Relaxed structures: Pm-3m HfRu(100) on P42/mmc PtS(101)

5 cells of HfRu(100) on 2 of PtS(101), with [02-1] along [010]; the film is strained by −2.2% and −3.4% in the plane and +1.9% along its normal. The learned potential PET-MAD placed the film on the substrate, for up to three pairs of terminations. DFT then relaxed up to 6 Å on each side of the interface, with the rest of the substrate held and the rest of the film rigid, and the same atoms of each slab alone.

The interface (20 Hf, 32 Pt, 20 Ru and 32 S atoms), relaxed in r2SCAN+rVV10:
104
Lattice="6.9529 0 0 0 7.0396 0 0 0 50.4" pbc="T T F"
S 0 3.448 7.389
S 3.476 3.448 7.389
Pt 1.737 2.14 8.181
Pt 5.214 2.14 8.181
Pt 0.003 5.553 8.197
Pt 3.479 5.553 8.197
S 0.001 0.762 8.845
S 3.477 0.762 8.845
S 0.002 5.122 10.4
S 3.478 5.122 10.4
Pt 0 0.27 11.119
Pt 3.477 0.27 11.119
Pt 1.74 3.781 11.115
Pt 5.217 3.781 11.115
S 0.002 2.452 11.876
S 3.478 2.452 11.876
S 0 6.826 13.381
S 3.476 6.826 13.381
Pt 0 1.975 14.137
Pt 3.476 1.975 14.137
Pt 1.738 5.495 14.137
Pt 5.215 5.495 14.137
S 0 4.164 14.893
S 3.476 4.164 14.893
S 0 1.503 16.404
S 3.476 1.503 16.404
Pt 1.738 0.172 17.16
Pt 5.215 0.172 17.16
Pt 0 3.692 17.16
Pt 3.476 3.692 17.16
S 0 5.881 17.916
S 3.476 5.881 17.916
S 0 3.22 19.427
S 3.476 3.22 19.427
Pt 1.738 1.889 20.183
Pt 5.215 1.889 20.183
Pt 0 5.409 20.183
Pt 3.476 5.409 20.183
S 0 0.558 20.939
S 3.476 0.558 20.939
S 0 4.937 22.45
S 3.476 4.937 22.45
Pt 0 0.086 23.206
Pt 3.476 0.086 23.206
Pt 1.738 3.606 23.206
Pt 5.215 3.606 23.206
S 0 2.275 23.962
S 3.476 2.275 23.962
S 3.493 6.617 25.443
S 0.006 6.641 25.462
Pt 1.74 5.271 26.139
Pt 3.528 1.763 26.21
Pt 6.94 1.818 26.237
Pt 5.233 5.273 26.156
S 3.484 3.949 26.929
S 0.012 3.985 26.991
S 3.559 1.145 28.434
S 0.054 1.209 28.449
Pt 1.779 6.778 28.947
Pt 5.266 6.811 29.133
Pt 3.578 3.165 29.47
S 0.066 5.446 29.804
S 3.449 5.389 29.789
Pt 0.653 2.595 30.31
Hf 0.034 0.397 31.634
Hf 5.497 3.341 31.707
Hf 2.825 1.937 31.765
Hf 1.542 4.782 31.792
Hf 4.257 6.218 31.958
Ru 4.928 1.292 33.388
Ru 0.727 2.671 33.352
Ru 6.304 5.464 33.423
Ru 2.109 6.89 33.399
Ru 3.524 4.065 33.451
Hf 0.041 0.556 35.07
Hf 2.818 1.961 35.096
Hf 5.613 3.374 35.087
Hf 1.438 4.774 35.1
Hf 4.218 6.192 35.152
Ru 4.921 1.265 36.696
Ru 0.743 2.663 36.692
Ru 3.525 4.068 36.706
Ru 6.313 5.483 36.704
Ru 2.128 6.893 36.699
Hf 0.051 0.557 38.387
Hf 2.832 1.965 38.387
Hf 5.613 3.373 38.387
Hf 1.441 4.78 38.387
Hf 4.223 6.188 38.387
Ru 4.917 1.257 39.951
Ru 0.745 2.665 39.951
Ru 3.526 4.073 39.951
Ru 6.307 5.481 39.951
Ru 2.136 6.889 39.951
Hf 0.051 0.552 41.683
Hf 2.832 1.96 41.683
Hf 5.613 3.368 41.683
Hf 1.442 4.776 41.683
Hf 4.223 6.184 41.683
Ru 4.916 1.254 43.053
Ru 0.744 2.662 43.053
Ru 3.526 4.07 43.053
Ru 6.307 5.478 43.053
Ru 2.135 6.886 43.053

The strained slab of Pm-3m HfRu(100) alone (20 Hf and 20 Ru atoms), relaxed in r2SCAN+rVV10:
40
Lattice="6.9529 0 0 0 7.0396 0 0 0 25.6" pbc="T T F"
Hf 0.063 0.562 7.221
Hf 2.844 1.97 7.221
Hf 5.625 3.378 7.221
Hf 1.454 4.786 7.221
Hf 4.235 6.194 7.221
Ru 4.93 1.266 8.765
Ru 0.758 2.674 8.765
Ru 3.539 4.082 8.765
Ru 6.321 5.49 8.765
Ru 2.148 6.898 8.765
Hf 0.064 0.563 10.491
Hf 2.845 1.971 10.491
Hf 5.626 3.379 10.491
Hf 1.454 4.787 10.491
Hf 4.236 6.194 10.491
Ru 4.93 1.266 12.079
Ru 0.759 2.674 12.079
Ru 3.54 4.082 12.079
Ru 6.321 5.49 12.079
Ru 2.149 6.898 12.079
Hf 0.064 0.563 13.771
Hf 2.845 1.971 13.771
Hf 5.626 3.379 13.771
Hf 1.454 4.787 13.771
Hf 4.235 6.195 13.771
Ru 4.93 1.264 15.334
Ru 0.758 2.672 15.334
Ru 3.539 4.08 15.334
Ru 6.32 5.487 15.334
Ru 2.149 6.895 15.334
Hf 0.064 0.559 17.066
Hf 2.845 1.966 17.066
Hf 5.626 3.374 17.066
Hf 1.454 4.782 17.066
Hf 4.235 6.19 17.066
Ru 4.929 1.26 18.436
Ru 0.757 2.668 18.436
Ru 3.538 4.076 18.436
Ru 6.32 5.484 18.436
Ru 2.148 6.892 18.436

The interface (20 Hf, 32 Pt, 20 Ru and 32 S atoms), relaxed in r2SCAN+rVV10:
104
Lattice="6.9529 0 0 0 7.0396 0 0 0 50.4" pbc="T T F"
S 0 3.448 7.43
S 3.476 3.448 7.43
Pt 1.737 2.14 8.222
Pt 5.214 2.14 8.222
Pt 0.003 5.553 8.238
Pt 3.479 5.553 8.238
S 0.001 0.762 8.886
S 3.477 0.762 8.886
S 0.002 5.122 10.441
S 3.478 5.122 10.441
Pt 0 0.27 11.16
Pt 3.477 0.27 11.16
Pt 1.74 3.781 11.156
Pt 5.217 3.781 11.156
S 0.002 2.452 11.917
S 3.478 2.452 11.917
S 0 6.826 13.423
S 3.476 6.826 13.423
Pt 0 1.975 14.178
Pt 3.476 1.975 14.178
Pt 1.738 5.495 14.178
Pt 5.215 5.495 14.178
S 0 4.164 14.934
S 3.476 4.164 14.934
S 0 1.503 16.446
S 3.476 1.503 16.446
Pt 1.738 0.172 17.201
Pt 5.215 0.172 17.201
Pt 0 3.692 17.201
Pt 3.476 3.692 17.201
S 0 5.881 17.957
S 3.476 5.881 17.957
S 0 3.22 19.469
S 3.476 3.22 19.469
Pt 1.738 1.889 20.224
Pt 5.215 1.889 20.224
Pt 0 5.409 20.224
Pt 3.476 5.409 20.224
S 0 0.558 20.98
S 3.476 0.558 20.98
S 0 4.937 22.491
S 3.476 4.937 22.491
Pt 0 0.086 23.247
Pt 3.476 0.086 23.247
Pt 1.738 3.606 23.247
Pt 5.215 3.606 23.247
S 0 2.275 24.003
S 3.476 2.275 24.003
S 0.038 6.67 25.52
S 3.516 6.664 25.52
Pt 0.04 1.826 26.278
Pt 3.516 1.821 26.273
Pt 1.78 5.336 26.29
Pt 5.256 5.337 26.3
S 0.039 4.002 27.036
S 3.516 3.985 27.051
S 3.588 1.317 28.515
S 0.097 1.361 28.532
Pt 5.356 6.946 29.081
Pt 1.838 6.982 29.1
Pt 3.529 3.4 29.425
Pt 0.013 3.498 29.38
S 3.582 5.63 29.684
S 0.16 5.653 29.954
Ru 6.715 0.144 31.632
Ru 2.705 1.682 31.631
Ru 5.446 2.864 31.593
Ru 1.312 4.337 31.645
Ru 3.955 5.78 31.841
Hf 0.599 2.279 33.09
Hf 6.134 5.045 33.114
Hf 1.931 6.519 33.147
Hf 4.718 0.862 33.159
Hf 3.381 3.671 33.18
Ru 6.834 0.165 34.831
Ru 2.661 1.566 34.848
Ru 5.455 2.966 34.841
Ru 1.284 4.386 34.831
Ru 4.064 5.792 34.882
Hf 4.756 0.858 36.436
Hf 0.585 2.273 36.421
Hf 3.366 3.684 36.444
Hf 6.148 5.085 36.425
Hf 1.972 6.498 36.431
Ru 6.844 0.16 38.095
Ru 2.672 1.568 38.095
Ru 5.453 2.976 38.095
Ru 1.282 4.384 38.095
Ru 4.063 5.792 38.095
Hf 4.76 0.864 39.732
Hf 0.588 2.272 39.732
Hf 3.369 3.68 39.732
Hf 6.15 5.088 39.732
Hf 1.979 6.496 39.732
Ru 6.843 0.158 41.434
Ru 2.671 1.565 41.434
Ru 5.453 2.973 41.434
Ru 1.281 4.381 41.434
Ru 4.062 5.789 41.434
Hf 4.761 0.866 43.048
Hf 0.589 2.273 43.048
Hf 3.37 3.681 43.048
Hf 6.151 5.089 43.048
Hf 1.98 6.497 43.048

The strained slab of Pm-3m HfRu(100) alone (20 Hf and 20 Ru atoms), relaxed in r2SCAN+rVV10:
40
Lattice="6.9529 0 0 0 7.0396 0 0 0 25.6" pbc="T T F"
Ru 0.011 0.283 7.167
Ru 2.792 1.691 7.167
Ru 5.573 3.099 7.167
Ru 1.402 4.507 7.167
Ru 4.183 5.915 7.167
Hf 4.879 0.988 8.528
Hf 0.707 2.396 8.528
Hf 3.488 3.804 8.528
Hf 6.269 5.212 8.528
Hf 2.098 6.619 8.528
Ru 0.011 0.284 10.257
Ru 2.792 1.692 10.257
Ru 5.574 3.1 10.257
Ru 1.402 4.508 10.257
Ru 4.183 5.916 10.257
Hf 4.879 0.989 11.82
Hf 0.707 2.397 11.82
Hf 3.488 3.805 11.82
Hf 6.269 5.213 11.82
Hf 2.098 6.621 11.82
Ru 0.011 0.285 13.489
Ru 2.792 1.693 13.489
Ru 5.574 3.101 13.489
Ru 1.402 4.509 13.489
Ru 4.183 5.917 13.489
Hf 4.88 0.988 15.126
Hf 0.708 2.396 15.126
Hf 3.49 3.804 15.126
Hf 6.271 5.212 15.126
Hf 2.099 6.62 15.126
Ru 0.011 0.282 16.829
Ru 2.792 1.69 16.829
Ru 5.573 3.098 16.829
Ru 1.401 4.506 16.829
Ru 4.182 5.914 16.829
Hf 4.881 0.99 18.443
Hf 0.709 2.398 18.443
Hf 3.49 3.806 18.443
Hf 6.272 5.214 18.443
Hf 2.1 6.622 18.443
